Relaxed structures from a DFT study of CCHCH2O adsorbed on Pt(111)

They can include metastable forms and reference structures, such as a clean host or a free molecule. Learned potentials proposed many of the starting structures, and made any amorphous part.

A slab (C3H3OPt76), relaxed in rev-vdW-DF2 with the first 38 atoms held:
83
Lattice="12.1874 0 0 -6.0937 10.5546 0 0 0 22.5" pbc="T T F"
Pt 0 0 6
Pt 4.811 0.555 6
Pt 9.622 1.111 6
Pt 2.245 1.667 6
Pt 7.056 2.222 6
Pt -0.321 2.777 6
Pt 4.49 3.333 6
Pt 9.301 3.889 6
Pt 1.924 4.444 6
Pt 6.735 5 6
Pt -0.641 5.555 6
Pt 4.169 6.111 6
Pt -3.207 6.666 6
Pt 1.604 7.222 6
Pt 6.414 7.777 6
Pt -0.962 8.333 6
Pt 3.849 8.888 6
Pt -3.528 9.444 6
Pt 1.283 9.999 6
Pt 3.207 0.37 8.283
Pt 8.018 0.926 8.283
Pt 0.641 1.481 8.283
Pt 5.452 2.037 8.283
Pt 10.263 2.592 8.283
Pt 2.886 3.148 8.283
Pt 7.697 3.703 8.283
Pt 0.321 4.259 8.283
Pt 5.132 4.814 8.283
Pt -2.245 5.37 8.283
Pt 2.566 5.925 8.283
Pt 7.377 6.481 8.283
Pt 0 7.036 8.283
Pt 4.811 7.592 8.283
Pt -2.566 8.147 8.283
Pt 2.245 8.703 8.283
Pt -5.132 9.258 8.283
Pt -0.321 9.814 8.283
Pt 4.49 10.369 8.283
Pt 1.601 0.179 10.526
Pt 6.415 0.756 10.538
Pt 11.219 1.3 10.536
Pt 3.841 1.85 10.527
Pt 1.275 2.964 10.536
Pt 6.092 3.524 10.534
Pt 3.518 4.632 10.534
Pt 5.77 6.3 10.538
Pt 3.194 7.409 10.52
Pt 5.447 9.077 10.529
Pt 2.877 10.199 10.531
Pt 8.669 2.441 10.576
Pt -1.292 4.075 10.565
Pt 8.349 5.178 10.57
Pt 0.938 5.735 10.556
Pt -1.604 6.84 10.586
Pt -4.166 7.938 10.579
Pt 0.618 8.521 10.568
Pt -1.915 9.603 10.591
Pt 12.158 0.017 12.84
Pt 4.798 0.608 12.826
Pt 9.612 1.111 12.837
Pt 2.246 1.689 12.833
Pt 7.049 2.24 12.842
Pt -0.294 2.734 12.834
Pt 4.489 3.345 12.827
Pt 1.954 4.434 12.838
Pt 6.68 5.013 12.818
Pt 4.149 6.126 12.833
Pt 1.621 7.224 12.811
Pt 6.319 7.83 12.847
Pt 3.811 8.9 12.822
Pt -3.589 9.53 12.84
Pt 1.278 10.028 12.82
Pt -0.545 5.524 12.91
Pt -3.361 6.816 12.894
Pt -0.997 8.376 12.92
Pt 9.278 3.844 12.986
C -2.199 5.414 13.975
C -2.739 6.31 14.93
O -0.889 7.999 14.89
H 8.591 5.966 15.522
C -1.979 7.458 15.574
H -2.732 8.243 15.804
H -1.579 7.095 16.546

A slab (C3H3OPt76), relaxed in rev-vdW-DF2 with the first 38 atoms held:
83
Lattice="12.1874 0 0 -6.0937 10.5546 0 0 0 22.5" pbc="T T F"
Pt 0 0 6
Pt 4.811 0.555 6
Pt 9.622 1.111 6
Pt 2.245 1.667 6
Pt 7.056 2.222 6
Pt -0.321 2.777 6
Pt 4.49 3.333 6
Pt 9.301 3.889 6
Pt 1.924 4.444 6
Pt 6.735 5 6
Pt -0.641 5.555 6
Pt 4.169 6.111 6
Pt -3.207 6.666 6
Pt 1.604 7.222 6
Pt 6.414 7.777 6
Pt -0.962 8.333 6
Pt 3.849 8.888 6
Pt -3.528 9.444 6
Pt 1.283 9.999 6
Pt 3.207 0.37 8.283
Pt 8.018 0.926 8.283
Pt 0.641 1.481 8.283
Pt 5.452 2.037 8.283
Pt 10.263 2.592 8.283
Pt 2.886 3.148 8.283
Pt 7.697 3.703 8.283
Pt 0.321 4.259 8.283
Pt 5.132 4.814 8.283
Pt -2.245 5.37 8.283
Pt 2.566 5.925 8.283
Pt 7.377 6.481 8.283
Pt 0 7.036 8.283
Pt 4.811 7.592 8.283
Pt -2.566 8.147 8.283
Pt 2.245 8.703 8.283
Pt -5.132 9.258 8.283
Pt -0.321 9.814 8.283
Pt 4.49 10.369 8.283
Pt 11.241 1.288 10.53
Pt 3.852 1.838 10.536
Pt 8.662 2.399 10.525
Pt 1.281 2.968 10.513
Pt 6.106 3.517 10.535
Pt -1.28 4.073 10.532
Pt 3.532 4.629 10.529
Pt 0.964 5.752 10.536
Pt 5.795 6.297 10.537
Pt 3.219 7.409 10.531
Pt 5.47 9.068 10.536
Pt 2.887 10.18 10.522
Pt 1.626 0.154 10.565
Pt 6.383 0.731 10.601
Pt 8.355 5.198 10.559
Pt -1.61 6.854 10.576
Pt -4.136 7.976 10.611
Pt 0.629 8.511 10.589
Pt -1.927 9.614 10.586
Pt 12.174 0.021 12.836
Pt 9.658 1.11 12.831
Pt 2.201 1.74 12.766
Pt 7.115 2.233 12.844
Pt -0.312 2.777 12.84
Pt 4.495 3.332 12.808
Pt 9.329 3.835 12.829
Pt 1.951 4.456 12.834
Pt 6.726 4.967 12.834
Pt -0.589 5.51 12.819
Pt 4.207 6.095 12.827
Pt 6.389 7.769 12.83
Pt 3.891 8.893 12.837
Pt 4.943 0.573 12.867
Pt -3.231 6.497 12.95
Pt 1.716 7.189 12.851
Pt -0.741 8.319 12.91
Pt 1.411 10.006 12.86
Pt -3.579 9.476 13.016
C -2.567 8.031 13.932
O 3.816 0.113 14.576
C -1.607 8.361 14.926
C -1.69 9.748 15.498
H -1.183 7.571 15.556
H -0.699 10.117 15.812
H -2.353 9.728 16.387

A slab (C3H3OPt76), relaxed in rev-vdW-DF2 with the first 38 atoms held:
83
Lattice="12.1874 0 0 -6.0937 10.5546 0 0 0 22.5" pbc="T T F"
Pt 0 0 6
Pt 4.811 0.555 6
Pt 9.622 1.111 6
Pt 2.245 1.667 6
Pt 7.056 2.222 6
Pt -0.321 2.777 6
Pt 4.49 3.333 6
Pt 9.301 3.889 6
Pt 1.924 4.444 6
Pt 6.735 5 6
Pt -0.641 5.555 6
Pt 4.169 6.111 6
Pt -3.207 6.666 6
Pt 1.604 7.222 6
Pt 6.414 7.777 6
Pt -0.962 8.333 6
Pt 3.849 8.888 6
Pt -3.528 9.444 6
Pt 1.283 9.999 6
Pt 3.207 0.37 8.283
Pt 8.018 0.926 8.283
Pt 0.641 1.481 8.283
Pt 5.452 2.037 8.283
Pt 10.263 2.592 8.283
Pt 2.886 3.148 8.283
Pt 7.697 3.703 8.283
Pt 0.321 4.259 8.283
Pt 5.132 4.814 8.283
Pt -2.245 5.37 8.283
Pt 2.566 5.925 8.283
Pt 7.377 6.481 8.283
Pt 0 7.036 8.283
Pt 4.811 7.592 8.283
Pt -2.566 8.147 8.283
Pt 2.245 8.703 8.283
Pt -5.132 9.258 8.283
Pt -0.321 9.814 8.283
Pt 4.49 10.369 8.283
Pt 1.611 0.162 10.54
Pt 11.233 1.286 10.53
Pt 3.847 1.844 10.534
Pt 1.282 2.951 10.535
Pt 3.519 4.626 10.536
Pt 0.954 5.735 10.528
Pt 3.199 7.406 10.529
Pt 0.627 8.522 10.531
Pt 5.454 9.059 10.524
Pt -1.922 9.62 10.534
Pt 2.883 10.186 10.535
Pt 6.427 0.779 10.591
Pt 8.66 2.418 10.584
Pt 6.098 3.517 10.575
Pt -1.286 4.058 10.55
Pt 8.347 5.176 10.572
Pt 5.767 6.269 10.562
Pt -1.622 6.839 10.569
Pt -4.16 7.927 10.57
Pt 4.787 0.529 12.825
Pt 9.66 1.076 12.817
Pt 2.245 1.653 12.83
Pt -0.282 2.751 12.843
Pt 4.44 3.32 12.82
Pt 1.92 4.433 12.837
Pt -0.587 5.547 12.827
Pt 4.099 6.14 12.837
Pt 1.585 7.229 12.826
Pt 6.379 7.828 12.83
Pt -0.963 8.326 12.844
Pt 3.837 8.886 12.834
Pt -3.528 9.432 12.84
Pt 1.289 9.967 12.825
Pt -6.083 10.545 12.83
Pt 7.045 2.167 12.939
Pt 9.384 3.837 12.924
Pt 6.6 5.052 12.878
Pt -3.189 6.69 13.011
C 8.359 5.1 14.026
O 7.36 2.393 14.908
C 7.305 4.887 14.954
H 6.967 5.75 15.542
C 6.95 3.546 15.572
H 5.849 3.555 15.734
H 7.424 3.504 16.577

A slab (C3H3OPt76), relaxed in rev-vdW-DF2 with the first 38 atoms held:
83
Lattice="12.1874 0 0 -6.0937 10.5546 0 0 0 22.5" pbc="T T F"
Pt 0 0 6
Pt 4.811 0.555 6
Pt 9.622 1.111 6
Pt 2.245 1.667 6
Pt 7.056 2.222 6
Pt -0.321 2.777 6
Pt 4.49 3.333 6
Pt 9.301 3.889 6
Pt 1.924 4.444 6
Pt 6.735 5 6
Pt -0.641 5.555 6
Pt 4.169 6.111 6
Pt -3.207 6.666 6
Pt 1.604 7.222 6
Pt 6.414 7.777 6
Pt -0.962 8.333 6
Pt 3.849 8.888 6
Pt -3.528 9.444 6
Pt 1.283 9.999 6
Pt 3.207 0.37 8.283
Pt 8.018 0.926 8.283
Pt 0.641 1.481 8.283
Pt 5.452 2.037 8.283
Pt 10.263 2.592 8.283
Pt 2.886 3.148 8.283
Pt 7.697 3.703 8.283
Pt 0.321 4.259 8.283
Pt 5.132 4.814 8.283
Pt -2.245 5.37 8.283
Pt 2.566 5.925 8.283
Pt 7.377 6.481 8.283
Pt 0 7.036 8.283
Pt 4.811 7.592 8.283
Pt -2.566 8.147 8.283
Pt 2.245 8.703 8.283
Pt -5.132 9.258 8.283
Pt -0.321 9.814 8.283
Pt 4.49 10.369 8.283
Pt 6.406 0.74 10.529
Pt 3.834 1.856 10.531
Pt 8.661 2.393 10.524
Pt 1.285 2.954 10.534
Pt 6.09 3.52 10.535
Pt -1.276 4.051 10.54
Pt 8.346 5.175 10.53
Pt 0.96 5.733 10.534
Pt -1.604 6.84 10.535
Pt 0.632 8.514 10.536
Pt -1.933 9.624 10.528
Pt 1.586 0.173 10.569
Pt 11.235 1.261 10.571
Pt 3.54 4.668 10.591
Pt 5.773 6.307 10.584
Pt 3.211 7.406 10.576
Pt -4.172 7.947 10.55
Pt 5.461 9.065 10.572
Pt 2.88 10.158 10.562
Pt 4.792 0.563 12.826
Pt 9.586 1.162 12.83
Pt 2.244 1.66 12.843
Pt 7.044 2.22 12.834
Pt -0.322 2.767 12.84
Pt 4.496 3.301 12.825
Pt 9.311 3.88 12.83
Pt 1.9 4.418 12.826
Pt 6.773 4.965 12.817
Pt -0.642 5.542 12.831
Pt -3.169 6.64 12.843
Pt 1.553 7.208 12.82
Pt -0.966 8.322 12.837
Pt -3.474 9.436 12.827
Pt 1.213 10.029 12.837
Pt 4.158 6.056 12.939
Pt 6.498 7.726 12.923
Pt 3.714 8.94 12.88
Pt 0.017 0.025 13.011
C 5.473 8.989 14.026
O 4.479 6.28 14.908
C 4.422 8.774 14.955
H 4.083 9.636 15.545
C 4.071 7.433 15.575
H 2.972 7.441 15.742
H 4.551 7.39 16.577
